Relaxed crystal structures

LiMgFeF6 (P42nm), relaxed in PBE+U:
{"group": "P4_2nm", "cell": {"a": 4.72, "c": 9.201}, "sites": [["Li", "2a", 0, 0, 0], ["Mg", "2a", 0, 0, 0.3302], ["Fe", "2a", 0, 0, 0.6665], ["F", "4c", 0.1907, 0.1907, 0.5026], ["F", "4c", 0.198, 0.198, 0.8246], ["F", "4c", 0.2042, 0.2042, 0.1699]]}

LiZnFeF6 (P42nm), relaxed in r2SCAN+U:
{"group": "P4_2nm", "cell": {"a": 4.66, "c": 9.132}, "sites": [["Li", "2a", 0, 0, 0], ["Zn", "2a", 0, 0, 0.3301], ["Fe", "2a", 0, 0, 0.6658], ["F", "4c", 0.1945, 0.1945, 0.5051], ["F", "4c", 0.1949, 0.1949, 0.8255], ["F", "4c", 0.2051, 0.2051, 0.1656]]}

LiSrFeF6 (P-31c), relaxed in r2SCAN+U:
{"group": "P-31c", "cell": {"a": 5.18, "c": 10.451}, "sites": [["Sr", "2b", 0, 0, 0], ["Li", "2c", "1/3", "2/3", 0.25], ["Fe", "2d", "2/3", "1/3", 0.25], ["F", "12i", 0.3741, 0.011, 0.1447]]}

LiMgFeF6 (P-421m), relaxed in r2SCAN+U:
{"group": "P-42_1m", "cell": {"a": 4.632, "c": 9.131}, "sites": [["Li", "2c", 0, 0.5, 0.7322], ["Fe", "2c", 0, 0.5, 0.0893], ["Mg", "2c", 0, 0.5, 0.4274], ["F", "4e", 0.306, 0.806, 0.7581], ["F", "4e", 0.2985, 0.7985, 0.0719], ["F", "4e", 0.2971, 0.7971, 0.4151]]}

LiZnFeF6 (P-421m), relaxed in r2SCAN+U:
{"group": "P-42_1m", "cell": {"a": 4.639, "c": 9.26}, "sites": [["Li", "2c", 0, 0.5, 0.7382], ["Fe", "2c", 0, 0.5, 0.0882], ["Zn", "2c", 0, 0.5, 0.4271], ["F", "4e", 0.3029, 0.8029, 0.7638], ["F", "4e", 0.2985, 0.7985, 0.0712], ["F", "4e", 0.2969, 0.7969, 0.4102]]}

LiMgFeF6 (P312), relaxed in r2SCAN+U:
{"group": "P312", "cell": {"a": 5.11, "c": 4.407}, "sites": [["Li", "1a", 0, 0, 0], ["Mg", "1d", "1/3", "2/3", 0.5], ["Fe", "1f", "2/3", "1/3", 0.5], ["F", "6l", 0.3499, 0.0057, 0.2653]]}

LiMgFeF6 (Cmmm), relaxed in r2SCAN+U:
{"group": "Cmmm", "cell": {"a": 6.651, "b": 6.461, "c": 9.081}, "sites": [["Li", "2a", 0, 0, 0], ["Li", "2c", 0.5, 0, 0.5], ["Mg", "4k", 0, 0, 0.3374], ["Fe", "4l", 0, 0.5, 0.1724], ["F", "4g", 0.3122, 0, 0], ["F", "8o", 0.2999, 0, 0.3224], ["F", "4j", 0, 0.1987, 0.5], ["F", "8n", 0, 0.2015, 0.1674]]}

MgFeF6 (C2/m), relaxed in r2SCAN+U:
{"group": "C2/m", "cell": {"a": 6.867, "b": 6.496, "c": 8.8, "beta": 94.11}, "sites": [["Mg", "4i", 0.0118, 0, 0.3389], ["Fe", "4i", 0.4909, 0, 0.1795], ["F", "4i", 0.3228, 0, 0.0097], ["F", "4i", 0.292, 0, 0.3103], ["F", "4i", 0.7064, 0, 0.3035], ["F", "4h", 0, 0.1945, 0.5], ["F", "8j", -0.0026, 0.2254, 0.1715]]}

LiMgFeF6 (Cmm2), relaxed in r2SCAN+U:
{"group": "Cmm2", "cell": {"a": 6.622, "b": 6.454, "c": 9.157}, "sites": [["Mg", "2a", 0, 0, 0.005], ["Li", "2a", 0, 0, 0.334], ["Li", "2a", 0, 0, 0.6558], ["Mg", "2b", 0, 0.5, 0.1703], ["Fe", "2b", 0, 0.5, 0.4938], ["Fe", "2b", 0, 0.5, 0.8314], ["F", "4d", 0.3051, 0, -0.0065], ["F", "4d", 0.3061, 0, 0.3371], ["F", "4d", 0.3084, 0, 0.6703], ["F", "4e", 0, 0.2024, 0.1595], ["F", "4e", 0, 0.2077, 0.5051], ["F", "4e", 0, 0.2024, 0.8381]]}
